Relaxed structures from a DFT study of C at the asymmetric 52.2° grain boundary (3 -4 0)/(2 -11 10) (Σ75) in CsCl-type NiAl

They can include metastable forms and reference structures, such as a clean host or a free molecule. Learned potentials proposed many of the starting structures, and made any amorphous part.

A form of the boundary (Al155C4Ni155), relaxed in r2SCAN:
314
Lattice="8.5913 0 -0.0016 -2.8638 14.3188 -0.0069 -1.9169 -6.0814 30.3822" pbc="T T T"
Al 0 0 0
Al 0 14.314 0.001
Ni -1.451 12.3 0.21
Ni 1.435 12.302 0.211
Ni 4.294 12.319 0.208
Al -0.012 10.295 0.541
Al 2.873 10.295 0.54
Al 5.707 10.293 0.536
Ni -1.446 8.282 0.888
Ni 1.439 8.303 0.892
Ni 4.303 8.273 0.9
Al 5.741 6.292 1.144
Al 0.007 6.307 1.16
Al 2.864 6.299 1.151
Ni 1.429 4.29 1.446
Ni 4.299 4.279 1.429
Ni 7.19 4.283 1.442
Al 0.004 2.293 1.798
Al 2.863 2.291 1.792
Al 5.738 2.289 1.769
Ni 1.428 0.28 2.028
Ni 4.274 0.274 2.017
Ni 7.161 0.284 1.998
Al -0.024 12.582 2.21
Al 2.856 12.584 2.213
Al 5.715 12.595 2.229
Ni -1.478 10.574 2.488
Ni 1.443 10.567 2.506
Ni 4.301 10.581 2.537
Al -0.006 8.585 2.888
Al 2.886 8.584 2.913
Al 5.726 8.58 2.938
Ni -1.423 6.597 3.21
Ni 1.444 6.625 3.208
Ni 4.326 6.585 3.167
Al 0.04 4.585 3.438
Al 2.853 4.586 3.397
Al 5.769 4.581 3.382
Ni 1.422 2.595 3.848
Ni 4.354 2.595 3.813
Ni 7.138 2.57 3.857
Al -0.023 0.604 4.023
Al 2.892 0.589 4.038
Al 5.675 0.562 3.975
Ni 1.4 12.824 4.177
Ni -1.464 12.93 4.224
Ni 4.262 12.901 4.208
Al -0.076 10.86 4.414
Al 2.891 10.839 4.504
Al 5.688 10.892 4.526
Ni -1.411 8.871 4.971
Ni 1.42 8.867 4.951
Ni 4.328 8.916 5.048
Ni 4.313 4.867 5.216
Al 0.018 6.893 5.234
Al 2.927 6.933 5.199
Ni -1.367 4.831 5.314
Al 5.778 6.847 5.307
Ni 1.503 4.892 5.44
Al 2.91 2.9 5.759
Al 0.017 2.8 5.935
Ni 1.473 0.903 6.002
Ni 6.944 0.894 5.954
Al 5.712 3.017 6.012
Al 2.762 13.079 6.134
Al 2.792 -1.151 6.2
Al -0.071 -1.057 6.187
Ni 4.334 0.922 6.161
Ni 1.333 11.076 6.248
Ni -1.468 11.191 6.359
Ni 4.242 11.184 6.584
Al 5.851 9.297 7.034
Al 0.005 9.268 7.135
Ni 1.481 6.965 7.228
Al 2.84 9.059 7.156
Al -0.117 5.086 7.279
Ni 5.763 5.144 7.271
Al 3.282 5.278 7.256
Ni -1.328 7.245 7.348
Ni 4.523 7.393 7.324
C 5.789 0.421 7.449
C 0.996 1.781 7.671
Ni 6.699 -1.141 8.283
Ni 1.391 -0.058 8.274
Al 2.23 11.348 8.295
Ni -0.152 11.941 8.277
Al 3.996 -0.315 8.425
Al -0.914 1.062 8.439
Al -2.659 11.941 8.353
Ni 5.13 1.917 8.455
Al 2.743 2.33 8.668
Ni 0.308 3.162 8.816
Al 6.579 3.745 8.998
Ni 4.17 4.307 9.189
Al 1.758 5.03 9.308
Al 5.655 6.39 9.301
Ni -0.599 5.696 9.436
Ni 3.207 6.963 9.399
Al 0.863 7.697 9.459
Al 4.747 8.975 9.617
Ni -1.454 8.364 9.655
Ni 2.44 9.596 9.925
Al 0.065 10.293 9.973
Al 3.944 11.615 10.221
Ni 4.361 -1.961 10.302
Al 1.96 -1.37 10.321
Ni -0.381 -0.664 10.301
Ni -2.285 10.837 10.295
Al 5.816 0.012 10.454
Ni 3.372 0.694 10.532
Al 0.966 1.333 10.627
Ni -1.417 2.018 10.683
Al 4.772 2.673 10.857
Ni 2.373 3.31 10.954
Al -0.053 4.039 11.118
Ni 6.117 4.748 11.21
Al 3.745 5.389 11.288
Ni 1.364 6.096 11.406
Al -1.006 6.738 11.524
Ni 5.203 7.361 11.526
Al 2.866 7.998 11.665
Ni 0.525 8.697 11.754
Al -1.874 9.268 11.941
Ni 4.332 9.966 11.956
Al 1.943 10.69 12.069
Ni -0.455 11.338 12.181
Al 0.008 -2.27 12.267
Ni 6.187 -1.613 12.318
Al 3.822 -0.925 12.421
Ni 1.439 -0.273 12.468
Al -0.937 0.39 12.544
Ni 5.28 1.076 12.64
Al 2.869 1.73 12.765
Ni 0.48 2.403 12.864
Al -1.914 3.074 12.956
Ni 4.283 3.749 13.055
Al 1.887 4.41 13.17
Ni -0.508 5.083 13.317
Al 5.701 5.753 13.406
Ni 3.32 6.407 13.494
Al 0.946 7.07 13.611
Ni -1.419 7.717 13.747
Al 4.778 8.382 13.789
Ni 2.399 9.058 13.859
Al 0.012 9.721 13.977
Ni -2.384 10.396 14.064
Al 3.82 11.072 14.139
Ni 4.271 -2.58 14.237
Al 1.893 -1.891 14.333
Ni -0.496 -1.226 14.412
Al 5.719 -0.557 14.481
Ni 3.324 0.116 14.582
Al 0.946 0.777 14.674
Ni -1.432 1.446 14.752
Al 4.77 2.119 14.847
Ni 2.383 2.789 14.968
Al -0.005 3.441 15.087
Ni 6.198 4.111 15.188
Al 3.81 4.781 15.292
Ni 1.422 5.433 15.41
Al -0.965 6.103 15.532
Ni 5.237 6.776 15.627
Al 2.859 7.444 15.705
Ni 0.481 8.105 15.797
Al -1.914 8.778 15.898
Ni 4.301 9.447 15.967
Al 1.912 10.113 16.046
Ni -0.466 10.801 16.142
Al -0.014 -2.851 16.24
Ni 6.189 -2.175 16.315
Al 3.793 -1.5 16.401
Ni 1.406 -0.837 16.519
Al -0.973 -0.16 16.59
Ni 5.224 0.505 16.632
Al 2.859 1.152 16.768
Ni 0.485 1.815 16.885
Al -1.896 2.469 16.973
Ni 4.313 3.139 17.061
Al 1.918 3.812 17.208
Ni -0.478 4.472 17.324
Al 5.719 5.148 17.423
Ni 3.325 5.818 17.515
Al 0.936 6.492 17.613
Ni -1.475 7.146 17.738
Al 4.742 7.831 17.835
Ni 2.366 8.495 17.911
Al -0.017 9.146 17.958
Ni -2.382 9.835 18.06
Al 3.797 10.491 18.111
Ni 4.26 -3.117 18.198
Al 1.862 -2.468 18.31
Ni -0.527 -1.744 18.423
Al 5.679 -1.046 18.438
Ni 3.28 -0.476 18.625
Al 0.939 0.223 18.714
Ni -1.398 0.861 18.853
Al 4.811 1.484 18.855
Ni 2.441 2.125 18.973
Al 0.06 2.833 19.09
Ni -2.312 3.474 19.169
Al 3.858 4.183 19.261
Ni 1.432 4.911 19.425
Al -0.967 5.549 19.522
Ni 5.222 6.204 19.696
Al 2.839 6.889 19.752
Ni 0.433 7.528 19.847
Al -2.011 8.209 19.925
Ni 6.09 -2.616 20.084
Ni 4.186 8.886 20.078
Al 1.845 9.591 20.057
Ni -0.556 10.183 20.076
Al -0.139 -3.393 20.158
Al 3.74 -2.071 20.406
Ni 1.365 -1.374 20.454
Ni 5.259 -0.142 20.724
Al -0.942 -0.753 20.762
Al 2.942 0.524 20.92
Ni 4.405 2.525 20.943
Ni 0.598 1.259 20.98
Al -1.85 1.832 21.078
Al 2.047 3.192 21.07
Ni -0.365 3.914 21.19
Al -2.774 4.477 21.381
Ni 3.497 5.06 21.562
Al 1.063 5.891 21.71
Ni -1.325 6.305 21.924
Al 4.719 7.159 21.939
Al 6.464 -3.72 22.026
Al -0.191 8.536 21.954
Ni 3.957 -3.719 22.102
Al 1.575 -3.126 22.084
Ni 2.414 8.279 22.105
Ni -2.894 9.362 22.096
C 2.809 6.441 22.708
C -1.984 7.801 22.93
Ni 5.133 0.977 23.03
Ni -0.718 0.829 23.055
Al 0.523 2.944 23.123
Ni -1.958 3.078 23.108
Al 3.922 3.136 23.1
Al 3.8 -1.046 23.244
Al 0.966 -0.837 23.222
Ni 2.324 1.256 23.151
Al -2.046 -1.076 23.344
Ni -0.437 -2.962 23.794
Ni 5.273 -2.97 24.02
Ni 2.472 -2.854 24.131
Ni -0.529 7.3 24.217
Al 3.876 9.279 24.192
Al 1.013 9.373 24.179
Al -1.821 9.461 24.237
Al -1.907 5.205 24.366
Al 3.788 5.422 24.444
Ni -3.139 7.327 24.425
Ni 2.332 7.318 24.377
Al 0.895 5.322 24.62
Ni 2.302 3.33 24.939
Al 3.787 1.329 25.145
Al -1.973 1.375 25.072
Ni 5.172 3.391 25.065
Al 0.878 1.288 25.179
Ni -0.508 3.354 25.163
Ni -0.523 -0.694 25.331
Ni 2.385 -0.645 25.427
Ni 5.216 -0.649 25.407
Al -1.883 -2.67 25.852
Al 0.914 -2.618 25.875
Al 3.881 -2.638 25.965
Ni -0.457 -4.68 26.171
Ni 5.269 -4.708 26.155
Ni 2.405 -4.602 26.202
Al 0.914 7.633 26.34
Al 3.828 7.618 26.356
Al -1.87 7.66 26.403
Ni 2.384 5.627 26.531
Ni -3.333 5.651 26.521
Ni -0.549 5.627 26.566
Al 3.765 3.637 26.94
Al -1.964 3.641 26.997
Al 0.952 3.635 26.982
Ni -0.521 1.637 27.211
Ni 2.361 1.597 27.171
Ni 5.228 1.624 27.168
Al -1.921 -0.358 27.441
Al 0.919 -0.363 27.465
Al 3.812 -0.364 27.491
Ni -0.495 -2.359 27.842
Ni 5.283 -2.352 27.891
Ni 2.362 -2.345 27.873
Al -1.91 -4.373 28.15
Al 0.949 -4.362 28.165
Al 3.829 -4.36 28.169
Ni -3.356 7.937 28.381
Ni -0.469 7.948 28.362
Ni 2.377 7.942 28.35
Al -1.933 5.932 28.61
Al 0.942 5.931 28.587
Al 3.802 5.928 28.581
Ni -3.385 3.939 28.937
Ni 2.376 3.932 28.933
Ni -0.494 3.942 28.95
Al -1.936 1.93 29.234
Al 0.941 1.923 29.227
Al 3.798 1.914 29.219
Ni -0.498 -0.052 29.479
Ni 2.366 -0.081 29.487
Ni 5.251 -0.061 29.491
Al -1.902 -2.071 29.843
Al 0.932 -2.074 29.839
Al 3.817 -2.074 29.837
Ni -0.489 -4.097 30.17
Ni 2.37 -4.08 30.168
Ni 5.256 -4.079 30.169
Al 0.941 8.227 30.37

A form of the boundary (Al155C4Ni155), relaxed in r2SCAN:
314
Lattice="8.5913 0 0.0038 -2.8638 14.3188 -0.0129 -1.6066 -5.9881 30.275" pbc="T T T"
Al 0 0 0
Al 2.868 -0.001 0.019
Ni -1.442 12.302 0.215
Ni 1.426 12.298 0.211
Ni 4.299 12.311 0.221
Al -0.01 10.298 0.561
Al 2.871 10.297 0.555
Al 5.715 10.296 0.556
Ni -1.447 8.276 0.895
Ni 1.442 8.294 0.898
Ni 4.307 8.275 0.893
Al 2.868 6.295 1.139
Al 5.738 6.287 1.129
Al 0.009 6.301 1.151
Ni 1.424 4.282 1.428
Ni 4.303 4.277 1.415
Ni 7.185 4.287 1.417
Al -0.01 2.295 1.794
Al 2.864 2.289 1.783
Al 5.734 2.289 1.781
Ni 1.421 0.293 2.015
Ni 4.284 0.28 2.025
Ni 7.147 0.283 2.001
Al -0.028 12.591 2.229
Al 2.847 12.587 2.213
Al 5.722 12.6 2.242
Ni -1.472 10.572 2.52
Ni 1.443 10.571 2.527
Ni 4.305 10.588 2.545
Al 0.003 8.585 2.885
Al 2.901 8.59 2.909
Al 5.723 8.582 2.94
Ni 4.33 6.567 3.149
Ni -1.427 6.586 3.169
Ni 1.465 6.622 3.183
Al 0.039 4.581 3.426
Al 2.859 4.575 3.375
Al 5.771 4.569 3.368
Ni 1.418 2.591 3.838
Ni 4.326 2.59 3.846
Ni 7.116 2.581 3.894
Al -0.058 0.608 4.011
Al 2.875 0.586 4.025
Al 5.678 0.588 4.017
Ni 1.406 12.854 4.196
Ni 4.239 12.914 4.194
Ni -1.475 12.936 4.272
Al -0.072 10.877 4.44
Al 2.906 10.858 4.51
Al 5.709 10.901 4.552
Ni 1.451 8.867 4.935
Ni -1.388 8.876 4.953
Ni 4.328 8.932 5.056
Ni 4.324 4.822 5.207
Al 0.043 6.875 5.175
Al 2.951 6.934 5.183
Ni -1.379 4.831 5.303
Al 5.768 6.842 5.258
Ni 1.549 4.91 5.392
Al 2.829 2.871 5.827
Al 0.002 2.795 5.921
Ni 1.41 0.841 5.955
Ni 4.283 0.896 6.106
Ni 6.977 0.868 6.054
Al 5.692 2.956 6.104
Al 5.623 -1.186 6.151
Al 2.816 -1.146 6.215
Al -0.128 -1.04 6.156
Ni 1.365 11.043 6.252
Ni -1.444 11.181 6.467
Ni 4.267 11.23 6.582
Al 0.049 9.166 7.048
Al 5.878 9.285 6.992
Al -0.019 5.064 7.219
Ni 5.798 5.149 7.244
Al 3.356 5.298 7.23
Ni 1.521 6.954 7.231
Ni -1.3 7.145 7.2
Al 2.874 9.072 7.183
Ni 4.588 7.414 7.336
C 1.399 1.927 7.546
Ni 6.755 -0.97 8.224
Al 2.363 11.417 8.25
Ni 1.725 0.076 8.296
Al -0.557 1.071 8.292
Ni -0.044 11.971 8.277
Al 4.183 -0.328 8.368
Ni 5.571 1.624 8.377
C -1.29 10.387 8.378
Al -2.552 12.223 8.372
Al 3.111 2.322 8.604
Ni 0.515 3.196 8.733
Al 6.74 3.71 8.881
Ni 4.332 4.36 9.16
Ni -1.371 8.591 9.205
Al 1.901 5.064 9.288
Al 5.804 6.425 9.271
Ni -0.45 5.735 9.355
Ni 3.304 7.002 9.383
Al 0.988 7.744 9.475
Al 4.799 8.953 9.629
Ni 2.541 9.667 9.897
Al 0.221 10.339 9.975
Ni -2.213 10.813 10.133
Al 4.07 11.684 10.17
Ni 4.502 -1.955 10.279
Al 2.133 -1.288 10.329
Ni -0.22 -0.598 10.279
Al 5.976 0.048 10.383
Ni 3.559 0.732 10.483
Al 1.166 1.384 10.558
Ni -1.228 2.032 10.58
Al 4.975 2.687 10.767
Ni 2.574 3.34 10.88
Al 0.109 4.063 11.035
Ni 6.279 4.776 11.111
Al 3.9 5.427 11.25
Ni 1.502 6.142 11.365
Al -0.868 6.792 11.425
Ni 5.349 7.388 11.522
Al 3.008 8.039 11.636
Ni 0.677 8.744 11.747
Al -1.732 9.324 11.854
Ni 4.478 10.008 11.898
Al 2.1 10.741 12.049
Ni -0.313 11.372 12.13
Al 0.168 -2.25 12.192
Ni 6.353 -1.553 12.273
Al 3.981 -0.881 12.38
Ni 1.574 -0.236 12.446
Al -0.783 0.442 12.494
Ni 5.439 1.116 12.588
Al 3.033 1.762 12.711
Ni 0.649 2.442 12.787
Al -1.747 3.11 12.884
Ni 4.451 3.767 12.997
Al 2.053 4.44 13.109
Ni -0.339 5.121 13.231
Al 5.867 5.774 13.341
Ni 3.482 6.437 13.457
Al 1.107 7.108 13.563
Ni -1.26 7.762 13.647
Al 4.938 8.423 13.74
Ni 2.566 9.108 13.821
Al 0.165 9.769 13.93
Ni -2.23 10.436 14.019
Al 3.985 11.12 14.085
Ni 4.436 -2.529 14.188
Al 2.054 -1.857 14.275
Ni -0.331 -1.183 14.355
Al 5.881 -0.503 14.441
Ni 3.485 0.157 14.54
Al 1.106 0.828 14.619
Ni -1.272 1.5 14.707
Al 4.934 2.157 14.809
Ni 2.542 2.832 14.923
Al 0.156 3.493 15.023
Ni -2.228 4.153 15.135
Al 3.978 4.813 15.248
Ni 1.593 5.474 15.348
Al -0.8 6.149 15.462
Ni 5.407 6.806 15.564
Al 3.028 7.478 15.652
Ni 0.65 8.149 15.731
Al -1.747 8.809 15.83
Ni 4.465 9.489 15.916
Al 2.08 10.163 15.996
Ni -0.301 10.835 16.083
Al 0.15 -2.814 16.186
Ni 6.365 -2.13 16.252
Al 3.969 -1.463 16.341
Ni 1.569 -0.802 16.45
Al -0.804 -0.117 16.53
Ni 5.394 0.544 16.623
Al 3.028 1.198 16.708
Ni 0.652 1.869 16.814
Al -1.732 2.532 16.93
Ni 4.473 3.185 17.039
Al 2.081 3.866 17.162
Ni -0.317 4.539 17.274
Al 5.881 5.196 17.387
Ni 3.485 5.864 17.484
Al 1.101 6.544 17.56
Ni -1.304 7.19 17.682
Al 4.918 7.864 17.777
Ni 2.56 8.542 17.825
Al 0.153 9.187 17.891
Ni -2.219 9.859 17.997
Ni 4.448 -3.066 18.141
Al 3.966 10.556 18.079
Al 2.035 -2.435 18.222
Ni -0.344 -1.702 18.373
Al 5.866 -1.017 18.416
Ni 3.457 -0.438 18.524
Al 1.127 0.267 18.635
Ni -1.214 0.918 18.749
Al 5.003 1.514 18.846
Ni 2.632 2.164 18.906
Al 0.234 2.88 19.021
Ni -2.145 3.53 19.16
Al 4.026 4.243 19.236
Ni 1.56 4.966 19.391
Al -0.84 5.619 19.503
Ni 5.362 6.274 19.691
Al 2.969 6.922 19.713
Ni 0.575 7.574 19.788
Al -1.842 8.258 19.888
Al 2.002 9.594 19.942
Ni 4.354 8.904 19.992
Ni -0.368 10.261 19.992
Al 0.064 -3.378 20.101
Ni 6.348 -2.507 20.138
Al 3.913 -2.033 20.296
Ni 1.593 -1.361 20.374
Al -0.665 -0.647 20.642
Al 3.147 0.562 20.796
Ni 0.83 1.304 20.888
Ni 4.584 2.571 20.916
Al -1.669 1.882 20.999
Al 2.233 3.242 20.983
Ni 5.505 -0.285 21.065
Ni -0.197 3.946 21.111
Al -2.605 4.596 21.39
Ni 3.619 5.11 21.538
Al 1.024 5.984 21.667
Al 6.687 -3.917 21.898
C 5.425 -2.081 21.893
Ni -1.437 6.682 21.894
Al -0.049 8.634 21.902
Ni 4.178 -3.665 21.994
Al 1.771 -3.111 22.021
Al 4.691 7.235 21.979
Ni 2.41 8.23 21.974
Ni -2.621 9.276 22.047
C 2.735 6.379 22.724
Ni -0.453 0.892 22.935
Ni 2.614 1.352 23.04
Al 0.778 3.008 23.041
Ni -1.663 3.157 23.027
Al 1.261 -0.766 23.088
Ni 5.434 1.161 23.071
Al 4.153 3.242 23.052
Al 4.085 -0.859 23.223
Al -1.744 -0.979 23.278
Ni -0.133 -2.924 23.688
Ni 5.578 -2.875 23.804
Ni 2.769 -2.737 24.019
Al 4.262 9.346 24.115
Al -1.488 9.492 24.119
Al 1.318 9.452 24.056
Al -1.558 5.35 24.167
Ni -2.843 7.438 24.217
Ni -0.149 7.41 24.165
Ni 2.725 7.465 24.316
Al 1.305 5.435 24.443
Al 4.133 5.511 24.35
Ni 2.586 3.397 24.879
Al -1.634 1.465 25.013
Ni 5.513 3.475 24.968
Al 1.184 1.372 25.088
Al 4.091 1.431 25.096
Ni -0.189 3.484 25.064
Ni -0.194 -0.625 25.215
Ni 2.683 -0.56 25.336
Ni 5.523 -0.57 25.318
Al -1.575 -2.595 25.719
Al 1.229 -2.552 25.761
Al 4.206 -2.571 25.831
Ni 5.609 -4.63 25.998
Ni -0.105 -4.608 26.077
Ni 2.728 -4.548 26.075
Al 1.259 7.72 26.246
Al -1.544 7.718 26.254
Al 4.192 7.698 26.26
Ni -2.981 5.725 26.377
Ni -0.191 5.716 26.425
Ni 2.716 5.715 26.433
Al 4.095 3.725 26.844
Al -1.636 3.737 26.903
Al 1.275 3.731 26.895
Ni -0.195 1.739 27.122
Ni 2.669 1.684 27.088
Ni 5.562 1.72 27.102
Al -1.589 -0.276 27.331
Al 1.234 -0.284 27.362
Al 4.131 -0.279 27.386
Ni -0.171 -2.282 27.726
Ni 2.692 -2.265 27.744
Ni 5.607 -2.266 27.751
Al -1.588 -4.294 28.029
Al 4.162 -4.285 28.042
Al 1.287 -4.281 28.058
Ni -0.149 8.026 28.245
Ni -3.013 8.023 28.27
Ni 2.714 8.013 28.256
Al -1.599 6.017 28.49
Al 1.27 6.017 28.488
Al 4.145 6.011 28.476
Ni 2.71 4.024 28.842
Ni -3.051 4.019 28.854
Ni -0.169 4.029 28.856
Al -1.604 2.019 29.142
Al 1.267 2.011 29.132
Al 4.125 2.005 29.119
Ni -0.173 0.032 29.378
Ni 2.692 0.012 29.373
Ni 5.581 0.03 29.376
Al -1.581 -1.99 29.715
Al 1.263 -1.991 29.716
Al 4.145 -1.992 29.71
Ni -0.164 -4.005 30.05
Ni 2.709 -3.992 30.059
Ni 5.576 -3.996 30.056
Al 1.267 8.307 30.252
